Relaxed crystal structures

TlAg3S2 (C2/m), relaxed in r2SCAN:
{"group": "C2/m", "cell": {"a": 16.114, "b": 4.276, "c": 8.657, "beta": 116.41}, "sites": [["Tl", "4i", 0.1339, 0, 0.0374], ["Ag", "4i", 0.0573, 0, 0.3994], ["Ag", "4i", 0.315, 0, 0.5979], ["Ag", "4i", 0.3991, 0, 0.3425], ["S", "4i", 0.1993, 0, 0.7081], ["S", "4i", 0.4884, 0, 0.7865]]}

Ge3SeS2 (Pnma), relaxed in r2SCAN:
{"group": "Pnma", "cell": {"a": 10.998, "b": 10.956, "c": 4.598}, "sites": [["Ge", "4c", 0.1299, 0.75, 0.1421], ["Ge", "8d", 0.1288, 0.0763, 0.1216], ["Se", "4c", 0.8541, 0.75, 0.5112], ["S", "8d", 0.8423, 0.0837, 0.519]]}

SnS (P1), relaxed in r2SCAN:
{"group": "P1", "cell": {"a": 6.058, "b": 6.221, "c": 5.94, "alpha": 76.97, "beta": 90.45, "gamma": 76.68}, "sites": [["Sn", "1a", 0.975, 0.251, 0.962], ["Sn", "1a", 0.424, 0.2626, 0.465], ["Sn", "1a", 0.0362, 0.768, 0.578], ["Sn", "1a", 0.5856, 0.7614, 0.0791], ["S", "1a", 0.0105, 0.1986, 0.4186], ["S", "1a", 0.4157, 0.1942, 0.9232], ["S", "1a", 1.0041, 0.8219, 1.01], ["S", "1a", 0.5987, 0.8279, 0.5083]]}

Sn3SeS2 (P3), relaxed in r2SCAN:
{"group": "P3", "cell": {"a": 8.624, "c": 10.672}, "sites": [["Sn", "1a", 0, 0, 0.005], ["Sn", "1c", "2/3", "1/3", 0.3353], ["Sn", "1b", "1/3", "2/3", 0.68], ["Sn", "3d", 0.1713, 0.8324, 0.3219], ["Sn", "3d", 0.8221, 0.1583, 0.6731], ["Sn", "3d", 0.4967, 0.4919, 1.0002], ["Se", "1a", 0, 0, 0.5706], ["Se", "3d", 0.4551, 0.4191, 0.4774], ["S", "1b", "1/3", "2/3", 0.2323], ["S", "3d", 0.7824, 0.0641, 0.1392], ["S", "1c", "2/3", "1/3", 0.9135], ["S", "3d", 0.1167, 0.7324, 0.814]]}

SnS (R3), relaxed in r2SCAN:
{"group": "R3", "cell": {"a": 8.849, "c": 9.958}, "sites": [["Sn", "3a", 0, 0, 0], ["Sn", "9b", 0.1659, 0.8538, 0.3487], ["S", "3a", 0, 0, 0.4578], ["S", "9b", 0.2714, 0.0653, 0.1466]]}

SnS (P1), relaxed in r2SCAN:
{"group": "P1", "cell": {"a": 6.037, "b": 6.027, "c": 6.007, "alpha": 79.33, "beta": 79.05, "gamma": 88.91}, "sites": [["Sn", "1a", 0, 0, 0], ["Sn", "1a", -0.0165, 0.489, 0.5859], ["Sn", "1a", 0.4215, 0.9828, 0.4909], ["Sn", "1a", 0.4947, 0.5636, 0.9955], ["S", "1a", -0.0021, 0.9318, 0.4397], ["S", "1a", 0.0601, 0.5736, 0.9954], ["S", "1a", 0.4194, 0.4257, 0.4396], ["S", "1a", 0.557, 0.9874, 0.0556]]}

Sn3SeS2 (Cmc21), relaxed in r2SCAN:
{"group": "Cmc2_1", "cell": {"a": 12.089, "b": 11.796, "c": 4.508}, "sites": [["Sn", "4a", 0, 0.1251, 0.14], ["Sn", "8b", 0.3271, 0.1233, 0.1196], ["Se", "4a", 0, 0.352, 0.0186], ["S", "8b", 0.1658, 0.1595, 0.5109]]}

Ge3SeS2 (Cmc21), relaxed in r2SCAN:
{"group": "Cmc2_1", "cell": {"a": 10.946, "b": 11.244, "c": 4.598}, "sites": [["Ge", "4a", 0, 0.1346, 0.142], ["Ge", "8b", 0.3252, 0.1307, 0.1237], ["Se", "4a", 0, 0.353, 0.9883], ["S", "8b", 0.1654, 0.1619, 0.4824]]}

Sn3SeS2 (P21), relaxed in HSE06:
{"group": "P2_1", "cell": {"a": 6.125, "b": 17.741, "c": 6.05, "beta": 101.35}, "sites": [["Sn", "2a", -0.0136, 0, 0.8382], ["Sn", "2a", 0.8978, 0.3136, 0.7214], ["Sn", "2a", 0.1263, 0.6643, 0.7205], ["Sn", "2a", 0.481, -0.011, 0.2648], ["Sn", "2a", 0.4017, 0.3273, 0.2613], ["Sn", "2a", 0.5963, 0.6499, 0.2992], ["Se", "2a", -0.0731, 1.0082, 0.2898], ["S", "2a", -0.0163, 0.3472, 0.1442], ["S", "2a", 0.1626, 0.6678, 0.1669], ["S", "2a", 0.5497, 0.9798, 0.7065], ["Se", "2a", 0.3418, 0.3072, 0.7125], ["S", "2a", 0.5571, 0.642, 0.7343]]}

Sn3SeS2 (P213), relaxed in r2SCAN:
{"group": "P2_13", "cell": {"a": 8.768}, "sites": [["Sn", "12b", 0.3738, 0.0097, 0.2891], ["S", "4a", 0.1484, 0.1484, 0.1484], ["Se", "4a", 0.493, 0.493, 0.493], ["S", "4a", 0.7597, 0.7597, 0.7597]]}
